Relaxed structures: Pm-3m SrTiO3(110) on P21/c LaTaO4(100)

2 cells of SrTiO3(110) on 1 of LaTaO4(100), with [1-10] along [010]; the film is strained by +0.8% and −0.1% in the plane and −0.1% along its normal. The learned potential PET-MAD placed the film on the substrate, for up to three pairs of terminations. DFT then relaxed up to 6 Å on each side of the interface, with the rest of the substrate held and the rest of the film rigid, and the same atoms of each slab alone.

The interface (12 La, 90 O, 14 Sr, 12 Ta and 14 Ti atoms), relaxed in r2SCAN+rVV10:
142
Lattice="5.5612 0 0 0 7.7989 0 0 0 56" pbc="T T F"
O 0.044 1.826 7.521
O 2.738 5.723 7.521
O 2.841 1.549 7.837
O 5.502 5.449 7.837
La 4.105 3.585 8.133
La 4.237 7.484 8.141
Ta 1.314 1.712 8.948
Ta 1.468 5.61 8.949
O 1.811 3.674 9.042
O 0.972 7.573 9.039
O 5.115 2.254 9.97
O 3.227 6.155 9.971
O 2.341 1.475 10.681
O 0.441 5.376 10.682
O 4.637 0.027 11.571
Ta 4.073 1.917 11.59
O 3.706 3.927 11.572
Ta 4.27 5.817 11.591
La 1.271 0.104 12.9
O 5.506 2.197 12.851
La 1.509 4.004 12.9
O 2.836 6.096 12.851
O 2.873 1.884 13.193
O 5.469 5.783 13.193
O 0.092 0.253 14.944
O 2.689 4.153 14.944
La 4.052 2.033 15.237
La 4.29 5.932 15.237
O 0.056 3.839 15.286
O 2.725 7.739 15.286
Ta 1.301 0.177 16.549
Ta 1.479 4.077 16.549
O 1.86 2.111 16.554
O 0.921 6.011 16.554
O 5.09 0.714 17.398
O 3.252 4.613 17.398
O 0.471 3.814 18.205
O 2.31 7.713 18.205
O 3.702 2.416 19.049
O 4.64 6.316 19.049
Ta 4.082 0.451 19.055
Ta 4.26 4.35 19.055
O 5.506 0.688 20.318
O 2.836 4.587 20.318
La 1.509 2.494 20.366
La 1.271 6.394 20.366
O 2.873 0.375 20.659
O 5.469 4.274 20.659
O 2.689 2.643 22.41
O 0.092 6.543 22.41
La 4.052 0.524 22.703
La 4.29 4.423 22.703
O 0.056 2.33 22.752
O 2.725 6.23 22.752
O 1.845 0.599 24.048
Ta 1.489 2.584 24.016
O 0.93 4.501 24.047
Ta 1.294 6.482 24.013
O 3.193 3.024 24.948
O 5.111 6.915 24.905
O 0.444 2.314 25.645
O 2.313 6.22 25.663
O 3.789 0.787 26.545
O 4.537 4.68 26.559
Ta 4.116 6.611 26.628
Ta 4.253 2.704 26.658
La 1.47 0.811 27.447
La 1.325 4.714 27.455
O 0.076 6.771 27.736
O 2.767 2.869 27.87
O 5.463 2.621 28.117
O 2.924 6.55 28.142
O 1.639 0.848 29.828
O 1.549 4.714 29.816
Sr 3.025 2.798 30.48
Sr 2.954 6.673 30.632
O 0.001 6.693 30.991
Ti 0.313 0.85 31.065
O 0.052 2.782 31.08
Ti 0.284 4.742 31.097
O 4.011 0.856 31.965
O 3.997 4.716 31.953
O 1.327 0.802 32.525
O 1.322 4.78 32.537
Ti 3.052 0.847 33.577
Ti 3.046 4.738 33.593
Sr 0.28 2.783 33.742
O 2.968 2.79 33.66
O 3.019 6.686 33.653
Sr 0.259 6.699 33.759
O 4.46 0.85 34.903
O 4.468 4.729 34.898
O 1.67 0.832 35.093
O 1.681 4.746 35.097
Ti 0.247 0.84 36.383
O 0.247 2.79 36.383
Sr 3.027 2.79 36.383
Ti 0.247 4.74 36.383
O 0.247 6.689 36.383
Sr 3.027 6.689 36.383
O 1.637 0.84 37.762
O 4.418 0.84 37.762
O 1.637 4.74 37.762
O 4.418 4.74 37.762
Ti 3.027 0.84 39.14
Sr 0.247 2.79 39.14
O 3.027 2.79 39.14
Ti 3.027 4.74 39.14
Sr 0.247 6.689 39.14
O 3.027 6.689 39.14
O 1.637 0.84 40.518
O 4.418 0.84 40.518
O 1.637 4.74 40.518
O 4.418 4.74 40.518
Ti 0.247 0.84 41.896
O 0.247 2.79 41.896
Sr 3.027 2.79 41.896
Ti 0.247 4.74 41.896
O 0.247 6.689 41.896
Sr 3.027 6.689 41.896
O 1.637 0.84 43.274
O 4.418 0.84 43.274
O 1.637 4.74 43.274
O 4.418 4.74 43.274
Sr 0.282 2.789 44.62
Sr 0.282 6.688 44.62
Ti 3.094 0.84 44.662
O 3.01 2.791 44.654
Ti 3.094 4.739 44.662
O 3.01 6.691 44.654
O 1.465 0.84 45.889
O 1.465 4.739 45.889
O 4.238 0.842 46.146
O 4.238 4.741 46.146
Ti 0.534 0.842 47.438
Sr 3.117 2.792 47.385
Ti 0.534 4.742 47.438
Sr 3.117 6.691 47.385
O 0.09 2.791 47.558
O 0.09 6.691 47.558
O 1.938 0.84 48.467
O 1.938 4.74 48.467

The strained slab of Pm-3m SrTiO3(110) alone (42 O, 14 Sr and 14 Ti atoms), relaxed in r2SCAN+rVV10:
70
Lattice="5.5612 0 0 0 7.7989 0 0 0 32" pbc="T T F"
O 1.882 0.844 6.692
O 1.882 4.744 6.692
O 0.056 2.794 7.617
O 0.056 6.694 7.617
Ti 0.482 0.844 7.726
Sr 3.068 2.794 7.738
Ti 0.482 4.744 7.726
Sr 3.068 6.693 7.738
O 4.184 0.844 8.959
O 4.184 4.744 8.959
O 1.414 0.845 9.28
O 1.414 4.743 9.28
Ti 3.07 0.843 10.467
Sr 0.254 2.794 10.521
O 2.98 2.794 10.476
Ti 3.07 4.742 10.467
Sr 0.254 6.693 10.521
O 2.979 6.694 10.475
O 4.439 0.844 11.799
O 4.439 4.744 11.799
O 1.653 0.844 11.915
O 1.653 4.744 11.915
Ti 0.254 0.844 13.235
O 0.254 2.794 13.235
Sr 3.035 2.794 13.235
Ti 0.254 4.743 13.235
O 0.254 6.693 13.235
Sr 3.035 6.693 13.235
O 1.645 0.844 14.613
O 4.425 0.844 14.613
O 1.645 4.743 14.613
O 4.425 4.743 14.613
Ti 3.035 0.844 15.991
Sr 0.254 2.794 15.991
O 3.035 2.794 15.991
Ti 3.035 4.743 15.991
Sr 0.254 6.693 15.991
O 3.035 6.693 15.991
O 1.645 0.844 17.369
O 4.425 0.844 17.369
O 1.645 4.743 17.369
O 4.425 4.743 17.369
Ti 0.254 0.844 18.747
O 0.254 2.794 18.747
Sr 3.035 2.794 18.747
Ti 0.254 4.743 18.747
O 0.254 6.693 18.747
Sr 3.035 6.693 18.747
O 1.645 0.844 20.125
O 4.425 0.844 20.125
O 1.645 4.743 20.125
O 4.425 4.743 20.125
Ti 3.102 0.843 21.513
Sr 0.289 2.792 21.471
O 3.018 2.795 21.505
Ti 3.102 4.743 21.513
Sr 0.289 6.692 21.471
O 3.018 6.694 21.505
O 1.473 0.843 22.74
O 1.473 4.743 22.74
O 4.245 0.846 22.997
O 4.245 4.745 22.997
Sr 3.125 2.796 24.236
Sr 3.125 6.695 24.236
Ti 0.542 0.846 24.289
Ti 0.542 4.745 24.289
O 0.097 2.795 24.409
O 0.097 6.694 24.409
O 1.945 0.844 25.318
O 1.945 4.743 25.318
